Relaxed surfaces of Ni3Ga2As (P-6m2)

Miller indices refer to the conventional cell with roughly a = 5.0 Å, c = 3.9 Å. A slab's termination, or an adsorbate's site, needn't be the most stable one. Unless it was free, the lattice is the bulk crystal's, which may come from another functional.

A (0001) slab (4 As, 8 Ga and 12 Ni atoms), relaxed in r2SCAN with the first 12 atoms held:
24
Lattice="4.965 0 0 -2.4825 4.2998 0 0 0 27.68" pbc="T T F"
Ga 0 0 10.904
Ni 2.482 0.009 10.904
Ni 1.249 2.146 10.904
Ni 3.716 2.146 10.904
As 2.482 1.433 12.861
Ga 0 2.867 12.861
Ga 0 0 14.819
Ni 2.482 0.009 14.819
Ni 1.249 2.146 14.819
Ni 3.716 2.146 14.819
As 2.482 1.433 16.776
Ga 0 2.867 16.776
Ga 0 0 6.779
Ni -1.237 2.153 7.099
Ni 1.237 2.153 7.099
Ni 0 4.295 7.099
As 2.482 1.433 8.931
Ga 0 2.867 8.971
Ni 2.482 0.02 18.73
Ni 1.258 2.14 18.73
Ni 3.707 2.14 18.73
Ga 0 0 18.807
Ga 0 2.867 20.673
As 2.482 1.433 20.752

A (0001) slab (8 As, 16 Ga and 24 Ni atoms), relaxed in r2SCAN:
48
Lattice="4.965 0 0 0 8.5996 0 0 0 29.6372" pbc="T T F"
As 0 5.716 7.033
Ga 2.482 7.181 7.036
Ga 2.482 4.248 8.728
Ga 0 0.071 8.755
Ni 0 4.302 8.887
Ni 2.482 0.025 8.96
Ni 1.222 6.451 8.976
Ni 3.743 6.451 8.976
Ni 1.235 2.167 9.06
Ni 3.73 2.167 9.06
As 2.482 1.412 10.894
Ga 0 2.933 10.926
As 0 5.692 10.907
Ga 2.482 7.16 10.88
Ni 1.25 2.138 12.846
Ni 3.715 2.138 12.846
Ga 2.482 4.296 12.847
Ga 0 8.588 12.829
Ni 2.482 8.592 12.829
Ni 0 4.309 12.904
Ni 1.238 6.438 12.855
Ni 3.727 6.438 12.855
As 2.482 1.427 14.796
Ga 0 2.854 14.82
As 0 5.726 14.841
Ga 2.482 7.154 14.818
Ni 2.482 0.01 16.733
Ni 1.244 2.138 16.782
Ni 3.721 2.138 16.782
Ni 0 4.292 16.808
Ga 2.482 4.288 16.808
Ni 1.233 6.438 16.791
Ni 3.732 6.438 16.791
Ga 0 8.596 16.79
As 2.482 1.392 18.731
As 0 5.712 18.743
Ga 2.482 7.233 18.712
Ga 0 2.86 18.757
Ni 1.247 6.467 20.578
Ni 3.718 6.467 20.578
Ni 2.482 0.002 20.75
Ni 1.261 2.151 20.661
Ni 3.704 2.151 20.661
Ni 0 4.325 20.677
Ga 2.482 4.371 20.882
Ga 0 8.548 20.909
As 2.482 1.416 22.605
Ga 0 2.881 22.601

A (10-10) slab (8 As, 16 Ga and 24 Ni atoms), relaxed in r2SCAN with the first 28 atoms held:
48
Lattice="4.965 0 0 0 7.8286 0 0 0 31.1879" pbc="T T F"
Ga 0 0 11.299
Ni 2.482 0 11.29
Ga 0 3.914 11.299
Ni 2.482 3.914 11.29
Ga 2.482 1.957 12.732
Ga 2.482 5.871 12.732
Ni 1.234 0 13.453
Ni 3.731 0 13.453
Ni 1.234 3.914 13.453
Ni 3.731 3.914 13.453
As 0 1.957 14.165
As 0 5.871 14.165
Ni 0 0 15.59
Ga 2.482 0 15.598
Ni 0 3.914 15.59
Ga 2.482 3.914 15.598
Ga 0 1.957 17.032
Ga 0 5.871 17.032
Ni 1.249 0 17.753
Ni 3.716 0 17.753
Ni 1.249 3.914 17.753
Ni 3.716 3.914 17.753
As 2.482 1.957 18.465
As 2.482 5.871 18.465
Ga 0 0 19.898
Ni 2.482 0 19.889
Ga 0 3.914 19.898
Ni 2.482 3.914 19.889
Ga 2.482 0 7.01
Ni 0 0 7.099
Ga 0 2.042 8.249
Ga 0 5.787 8.249
Ni 1.238 0 9.192
Ni 3.727 0 9.192
Ni 1.203 3.914 9.197
Ni 3.762 3.914 9.197
As 2.482 1.997 9.745
As 2.482 5.832 9.745
Ga 2.482 1.936 21.454
Ga 2.482 5.893 21.454
Ni 1.192 0 22.03
Ni 3.773 0 22.03
Ni 1.215 3.914 21.975
Ni 3.75 3.914 21.975
As 0 1.93 22.894
As 0 5.899 22.894
Ni 0 3.914 24.074
Ga 2.482 3.914 24.177

A (11-21) slab (10 As, 20 Ga and 30 Ni atoms), relaxed in r2SCAN:
60
Lattice="8.5996 0 0 0 9.2703 0 0 0 24.4621" pbc="T T F"
Ga 0.029 6.149 7.086
Ga 1.86 8.643 7.714
As 6.618 8.836 7.68
As 2.711 3.986 7.915
Ga 5.731 4.275 7.987
Ni 2.222 6.302 8.048
Ni 6.481 6.517 8.084
Ni 6.554 1.843 8.213
Ni 1.956 1.739 8.254
Ni 8.511 0.275 8.706
Ga 4.317 7.235 8.916
Ni 4.291 2.712 9.069
Ga 8.572 2.593 9.209
Ni 0.06 7.191 9.206
Ni 6.519 8.067 10.026
As 2.977 0.961 10.109
Ga 1.473 5.543 10.135
As 7.194 5.631 10.13
Ni 2.201 7.907 10.092
Ga 5.673 1.018 10.184
Ni 2.164 3.273 10.191
Ni 6.449 3.339 10.161
Ga 4.288 4.005 11.136
Ga 0.02 8.852 11.056
Ni 4.308 8.535 11.19
Ni 8.598 3.932 11.256
Ga 5.828 6.983 12.147
Ni 2.161 0.015 12.194
Ni 6.451 4.669 12.196
As 2.83 6.955 12.191
Ni 6.46 0.021 12.268
Ga 1.528 2.324 12.316
As 7.129 2.352 12.271
Ni 2.151 4.638 12.267
Ni 4.299 5.375 13.206
Ni 0.009 0.772 13.272
Ga 8.587 5.302 13.326
Ga 4.32 0.455 13.406
As 2.895 3.676 14.332
Ga 5.773 3.764 14.327
Ni 2.149 5.968 14.301
Ni 6.464 6.034 14.271
Ga 1.373 8.289 14.278
Ni 2.219 1.24 14.436
Ni 6.501 1.4 14.371
As 7.277 8.346 14.353
Ni 4.359 2.116 15.256
Ga 4.272 6.714 15.254
Ni 8.591 6.595 15.393
Ga 0.017 2.072 15.546
Ni 4.211 9.032 15.756
Ni 2.254 7.464 16.249
Ni 6.256 7.568 16.208
Ni 2.181 2.79 16.379
Ni 6.522 3.005 16.414
Ga 1.431 5.032 16.475
As 7.011 5.321 16.547
Ga 6.16 0.664 16.748
As 2.318 0.471 16.782
Ga 4.328 3.158 17.377

A (20-21) slab (6 As, 12 Ga and 18 Ni atoms), relaxed in r2SCAN with the first 12 atoms held:
36
Lattice="4.965 0 0 2.4825 8.9317 0 0 0 24.03" pbc="T T F"
As 4.965 7.197 10.759
Ni 1.249 0.324 11.077
Ni 3.716 0.324 11.077
Ga 2.482 4.792 11.073
Ni 4.965 4.796 11.065
Ga 4.965 2.386 11.387
As 2.482 1.696 12.643
Ni 4.965 8.227 12.95
Ni 1.249 3.755 12.961
Ni 3.716 3.755 12.961
Ga 2.482 8.223 12.957
Ga 4.965 5.817 13.271
As 4.973 0.508 6.931
Ga 4.967 6.901 7.289
Ni 2.486 7.106 7.323
Ga 2.485 4.554 7.438
Ni 1.289 2.418 7.463
Ni 3.678 2.408 7.456
As 4.961 3.839 8.763
Ga 2.483 1.32 9.186
Ni 4.965 1.366 9.226
Ni 3.719 5.87 9.191
Ni 6.211 5.871 9.19
Ga 2.482 7.942 9.486
As 2.483 5.116 14.523
Ni 2.483 2.702 14.806
Ni 3.696 7.178 14.83
Ni 6.234 7.177 14.829
Ga 4.965 2.778 14.888
Ga 2.483 0.226 15.192
Ni 1.211 1.613 16.561
Ni 3.755 1.613 16.562
As 2.483 8.494 16.627
Ni 2.482 6.046 16.673
Ga 4.965 6.087 16.722
Ga 2.481 3.704 17.041
